Relaxed surfaces of Al2CrMnN4 (I-4)

Miller indices refer to the conventional cell with roughly a = 4.4 Å, c = 8.9 Å. A slab's termination, or an adsorbate's site, needn't be the most stable one. Unless it was free, the lattice is the bulk crystal's, which may come from another functional.

A (112) slab (12 Al, 6 Cr, 6 Mn and 24 N atoms, net moment 2 μB), relaxed in r2SCAN with the first 16 atoms held:
48
Lattice="5.4156 0 0 -0.0171 6.3041 0 0 0 27.8135" pbc="T T F"
N 1.621 0.129 12.279
N 1.601 3.095 12.289
N 4.454 4.748 12.274
N 4.355 1.616 12.424
Al 5.26 0.029 12.962
Al 2.55 1.618 12.963
Cr 5.25 3.181 12.972
Mn 2.539 4.761 12.963
N 2.632 1.601 14.841
N 5.198 3.286 14.846
N 5.178 6.253 14.856
N 2.516 4.773 14.992
Cr 3.428 0.034 15.539
Mn 0.717 1.614 15.53
Al 3.42 3.187 15.529
Al 0.71 4.776 15.53
N 5.325 0.01 7.416
N 2.642 1.651 7.449
N 2.698 4.598 7.412
N 5.153 3.11 7.475
Al 0.79 1.561 7.845
Mn 0.786 4.779 7.837
Al 3.52 6.299 7.83
Cr 3.491 3.13 7.853
N 3.442 3.243 9.743
N 0.894 1.591 9.751
N 0.76 4.761 9.804
N 3.389 6.222 9.757
Cr 1.668 0.038 10.402
Mn 4.379 1.574 10.391
Al 1.677 3.171 10.395
Al 4.361 4.747 10.386
N 3.379 0.119 17.418
N 3.382 3.116 17.414
N 0.779 4.771 17.402
N 0.673 1.601 17.583
Cr 1.592 3.18 18.044
Al 1.601 0.028 18.078
Al 4.276 1.615 18.11
Mn 4.321 4.765 18.174
N 4.266 1.647 20.002
N 1.549 3.258 20.002
N 1.606 6.227 19.973
Al 2.535 4.73 20.353
N 4.331 4.703 20.437
Al 5.217 3.1 20.569
Cr 5.27 0.184 20.684
Mn 2.35 1.59 20.747

A (100) slab (20 Al, 10 Cr, 10 Mn and 40 N atoms), relaxed in r2SCAN:
80
Lattice="8.8185 0 0 -0.0182 8.9019 0 0 0 25.5656" pbc="T T F"
N 1 2.826 7.914
N 0.991 7.278 7.914
N 7.725 1.078 8.059
N 7.716 5.529 8.059
Mn 1.993 4.201 8.785
Mn 1.984 8.652 8.785
Cr 8.784 2.019 8.896
Al 6.614 4.284 8.872
Cr 8.775 6.47 8.896
Al 6.605 8.735 8.872
Al 4.73 2.425 8.983
Al 4.721 6.876 8.983
N 5.371 0.894 9.884
N 7.777 3.239 9.945
N 5.362 5.345 9.883
N 7.768 7.69 9.946
N 3.318 3.198 9.989
N 3.309 7.649 9.989
N 1.043 1 10.06
N 1.034 5.451 10.06
Al 2.192 2.096 11.051
Mn 6.57 2.078 11.081
Cr 4.364 4.332 11.113
Al 8.794 4.308 11.106
Al 2.183 6.547 11.051
Mn 6.561 6.529 11.081
Cr 4.355 8.783 11.113
Al 8.785 8.759 11.106
N 3.336 1.062 12.127
N 1.037 3.128 12.147
N 3.327 5.513 12.127
N 1.028 7.579 12.147
N 7.743 0.935 12.273
N 5.418 3.288 12.264
N 7.734 5.386 12.273
N 5.409 7.739 12.264
Al 4.381 2.091 13.323
Cr 8.812 2.095 13.324
Mn 2.18 4.322 13.324
Al 6.577 4.333 13.326
Al 4.372 6.542 13.323
Cr 8.803 6.545 13.324
Mn 2.171 8.772 13.325
Al 6.568 8.784 13.326
N 5.423 0.915 14.38
N 7.745 3.275 14.356
N 5.414 5.366 14.38
N 7.736 7.726 14.356
N 1.043 1.083 14.494
N 3.331 3.133 14.509
N 1.034 5.534 14.494
N 3.322 7.584 14.51
Cr 4.368 4.289 15.545
Al 8.787 4.347 15.535
Cr 4.359 8.74 15.545
Al 8.778 8.798 15.534
Al 2.194 2.11 15.601
Mn 6.581 2.128 15.555
Al 2.185 6.561 15.601
Mn 6.572 6.579 15.555
N 3.33 1.007 16.647
N 1.038 3.211 16.577
N 3.32 5.458 16.647
N 1.028 7.662 16.577
N 7.783 0.969 16.699
N 7.774 5.42 16.699
N 5.387 3.317 16.756
N 5.378 7.768 16.756
Al 4.729 1.777 17.664
Cr 8.788 2.194 17.746
Al 4.72 6.228 17.664
Cr 8.779 6.645 17.746
Al 6.63 4.378 17.785
Al 6.621 8.829 17.785
Mn 2.01 0.01 17.853
Mn 2.001 4.461 17.853
N 7.728 3.129 18.593
N 7.719 7.58 18.593
N 1.007 1.383 18.719
N 0.998 5.834 18.719

A (110) slab (8 Al, 4 Cr, 4 Mn and 16 N atoms, net moment 0.9 μB), relaxed in r2SCAN with the first 16 atoms held:
32
Lattice="5.4257 0 0 1.7508 5.1248 0 0 0 25.4213" pbc="T T F"
N 2.69 2.006 10.292
Al 0.886 2.536 10.313
N 6.386 4.418 10.312
Mn 4.473 5.096 10.304
N 5.37 1.855 11.792
Al 3.599 2.529 11.876
Cr 1.771 5.087 11.876
N 3.528 4.431 11.977
N 6.282 4.558 13.444
N 2.801 1.846 13.464
Mn 0.889 2.524 13.456
Al 4.478 5.088 13.465
N 3.536 4.407 14.944
Cr 3.612 2.515 15.028
Al 1.765 5.081 15.028
N 5.369 1.859 15.129
Mn 0.951 2.596 7.243
N 6.259 4.486 7.193
N 2.712 1.848 7.294
Al 2.903 0.05 7.419
N 3.505 4.4 8.611
Cr 3.595 2.516 8.7
Al 1.753 5.079 8.68
N 5.371 1.863 8.787
N 2.674 1.957 16.591
N 6.378 4.387 16.59
Al 0.882 2.52 16.665
Mn 4.473 5.062 16.653
Al 3.735 2.646 17.948
Cr 0.078 0.015 18.093
N 5.342 1.842 18.125
N 3.44 4.406 18.26

A (102) slab (28 Al, 14 Cr, 14 Mn and 56 N atoms), relaxed in r2SCAN with the first 48 atoms held:
112
Lattice="8.9019 0 0 0.0151 12.547 0 0 0 23.8676" pbc="T T F"
N 1.07 6.307 10.348
N 5.521 6.307 10.348
N 1.197 9.353 10.279
N 5.647 9.353 10.279
Al 2.24 1.508 10.36
Al 6.691 1.508 10.36
N 1.048 2.996 10.367
N 5.499 2.996 10.367
Mn 2.241 4.644 10.362
Mn 6.692 4.644 10.362
Cr 2.254 7.781 10.368
Cr 6.704 7.781 10.368
Al 2.242 10.914 10.368
Al 6.693 10.914 10.368
N 1.193 12.477 10.45
N 5.644 12.477 10.45
N 3.415 1.491 11.848
N 7.866 1.491 11.848
Al 0.009 3.052 11.938
Al 4.46 3.052 11.938
Al 0.023 6.193 11.929
Al 4.473 6.193 11.929
N 3.282 7.681 11.936
N 7.733 7.681 11.936
Mn 0.024 9.329 11.932
Mn 4.475 9.329 11.932
N 3.303 10.992 11.918
N 7.754 10.992 11.918
Cr 0.036 12.466 11.937
Cr 4.487 12.466 11.937
N 3.412 4.616 12.019
N 7.863 4.616 12.019
N 1.198 6.176 13.418
N 5.649 6.176 13.418
Mn 2.243 1.467 13.501
Mn 6.694 1.467 13.501
N 1.071 3.13 13.487
N 5.522 3.13 13.487
Cr 2.255 4.605 13.507
Cr 6.706 4.605 13.507
Al 2.243 7.737 13.507
Al 6.694 7.737 13.507
Al 2.256 10.878 13.499
Al 6.707 10.878 13.499
N 1.065 12.367 13.506
N 5.515 12.367 13.506
N 1.195 9.301 13.589
N 5.646 9.301 13.589
N 1.352 12.524 7.096
N 5.803 12.524 7.096
Mn 2.173 7.851 7.234
Mn 6.624 7.851 7.234
N 1.157 3.113 7.315
N 5.608 3.113 7.315
N 1.14 6.236 7.258
N 5.591 6.236 7.258
N 1.113 9.542 7.299
N 5.563 9.542 7.299
Cr 2.072 10.952 7.347
Cr 6.523 10.952 7.347
Al 2.065 1.569 7.451
Al 6.516 1.569 7.451
Al 2.015 4.714 7.487
Al 6.466 4.714 7.487
N 3.444 4.67 8.682
N 7.895 4.67 8.682
Al 0.036 6.271 8.726
Al 4.487 6.271 8.726
Mn 0.071 12.461 8.692
Mn 4.522 12.461 8.692
N 3.32 1.602 8.781
N 7.77 1.602 8.781
Cr 0.026 3.1 8.794
Cr 4.477 3.1 8.794
Al 4.438 9.39 8.796
Al 8.889 9.39 8.796
N 3.291 10.873 8.808
N 7.742 10.873 8.808
N 3.408 7.811 8.873
N 7.859 7.811 8.873
N 3.432 10.881 15.004
N 7.883 10.881 15.004
Al 0.003 2.989 15.077
Al 4.454 2.989 15.077
N 3.322 4.49 15.085
N 7.773 4.49 15.085
N 3.3 7.799 15.08
N 7.751 7.799 15.08
Cr 0.043 9.291 15.115
Cr 4.494 9.291 15.115
Al 4.462 12.435 15.082
Al 8.913 12.435 15.082
N 3.411 1.439 15.193
N 7.862 1.439 15.193
Mn 0.042 6.164 15.166
Mn 4.493 6.164 15.166
Al 2.071 4.595 16.43
Al 6.522 4.595 16.43
Al 2.016 7.687 16.412
Al 6.467 7.687 16.412
N 1.233 2.973 16.527
N 5.684 2.973 16.527
N 1.247 12.531 16.516
N 5.698 12.531 16.516
Cr 2.104 1.444 16.57
Cr 6.555 1.444 16.57
N 1.049 9.238 16.582
N 5.5 9.238 16.582
Mn 2.216 10.795 16.565
Mn 6.667 10.795 16.565
N 1.288 6.123 16.807
N 5.739 6.123 16.807

A (110) slab (16 Al, 8 Cr, 8 Mn and 32 N atoms, net moment 1.9 μB), relaxed in r2SCAN:
64
Lattice="6.3062 0 0 0.0173 8.8185 0 0 0 27.0734" pbc="T T F"
N 4.693 3.369 7.202
N 1.57 3.345 7.277
Cr 3.146 4.237 7.389
Al 6.285 4.139 7.461
Al 1.527 2.183 8.745
N 6.246 5.507 8.74
Mn 4.688 2.189 8.805
N 3.225 5.519 8.807
Mn 1.588 6.664 8.824
N 3.078 1.15 8.978
N 6.282 1.231 8.961
Al 4.738 6.46 9.086
N 1.56 3.406 10.276
N 4.743 7.812 10.279
Cr 3.135 0.07 10.354
Al 6.284 0.072 10.375
N 4.726 3.338 10.423
Al 3.131 4.411 10.375
Cr 6.308 4.374 10.394
N 1.564 7.811 10.454
Mn 1.543 2.214 11.934
N 0.089 5.463 11.925
N 3.059 5.479 11.942
Al 1.568 6.647 11.946
N 3.218 1.073 11.972
N 6.188 1.051 12.018
Al 4.707 2.204 11.967
Mn 4.73 6.643 11.981
N 4.711 3.392 13.422
N 1.56 7.778 13.446
Al 3.115 0.014 13.531
Cr 3.121 4.427 13.517
Al 6.294 4.435 13.529
Cr 6.272 0.005 13.554
N 1.567 3.375 13.615
N 4.723 7.791 13.653
N 0.056 1.064 15.121
N 3.017 1.06 15.117
Al 1.538 2.233 15.111
Mn 4.683 2.228 15.075
N 3.233 5.47 15.054
N 6.215 5.492 15.088
Mn 1.571 6.642 15.147
Al 4.721 6.622 15.137
N 1.552 3.398 16.576
Al 6.27 0.014 16.702
Al 3.122 4.461 16.69
Cr 6.28 4.473 16.713
N 4.71 7.775 16.66
Cr 3.087 8.796 16.655
N 4.691 3.391 16.776
N 1.554 7.805 16.811
Al 4.683 2.071 17.999
N 3.064 5.535 18.143
N 6.306 5.544 18.077
Mn 1.517 2.312 18.215
N 3.16 1.137 18.314
N 6.199 1.13 18.289
Al 1.561 6.536 18.339
Mn 4.629 6.58 18.282
Al 3.162 8.576 19.546
Cr 6.314 8.693 19.733
N 1.569 7.778 19.772
N 4.791 7.804 19.796

A (110) slab (16 Al, 8 Cr, 8 Mn and 32 N atoms, net moment 0.6 μB), relaxed in r2SCAN:
64
Lattice="6.3062 0 0 0.0173 8.8185 0 0 0 27.0734" pbc="T T F"
N 4.721 3.444 7.139
N 1.609 3.354 7.302
Cr 3.177 4.204 7.402
Al 0.016 4.173 7.484
Mn 4.678 2.151 8.746
N 6.263 5.522 8.748
Al 1.525 2.136 8.755
N 3.233 5.507 8.787
Mn 1.605 6.684 8.816
N 6.301 1.166 8.907
N 3.074 1.096 8.973
Al 4.744 6.453 9.091
N 1.551 3.39 10.256
N 4.738 7.797 10.294
Cr 3.134 0.06 10.366
Al 6.285 0.064 10.352
N 4.729 3.372 10.439
Al 3.124 4.4 10.368
Cr 6.294 4.388 10.428
N 1.568 7.798 10.467
Mn 1.536 2.221 11.924
N 3.044 5.471 11.943
N 3.216 1.083 11.975
N 6.185 1.051 12.007
Al 4.706 2.216 11.957
N 0.082 5.476 11.955
Al 1.562 6.65 11.958
Mn 4.717 6.636 11.984
N 4.707 3.389 13.433
Al 3.116 0.022 13.53
Cr 6.269 0.013 13.543
Cr 3.117 4.425 13.512
Al 6.289 4.433 13.539
N 1.559 7.787 13.457
N 1.562 3.374 13.618
N 4.721 7.796 13.656
N 0.051 1.069 15.122
N 3.015 1.063 15.124
Al 1.534 2.235 15.112
Mn 4.679 2.229 15.08
N 3.23 5.474 15.053
N 6.213 5.492 15.101
Mn 1.568 6.645 15.148
Al 4.717 6.623 15.132
N 1.555 3.404 16.584
Al 6.265 0.016 16.695
Al 3.124 4.47 16.685
Cr 6.281 4.476 16.716
N 4.707 7.768 16.666
Cr 3.082 8.797 16.657
N 4.69 3.399 16.785
N 1.547 7.809 16.811
Al 4.679 2.071 17.999
N 6.306 5.548 18.086
N 3.074 5.565 18.133
Mn 1.512 2.303 18.212
N 3.157 1.138 18.322
N 6.192 1.127 18.288
Al 1.556 6.549 18.336
Mn 4.639 6.586 18.275
Al 3.157 8.577 19.552
Cr 6.304 8.688 19.727
N 1.563 7.78 19.775
N 4.779 7.797 19.804
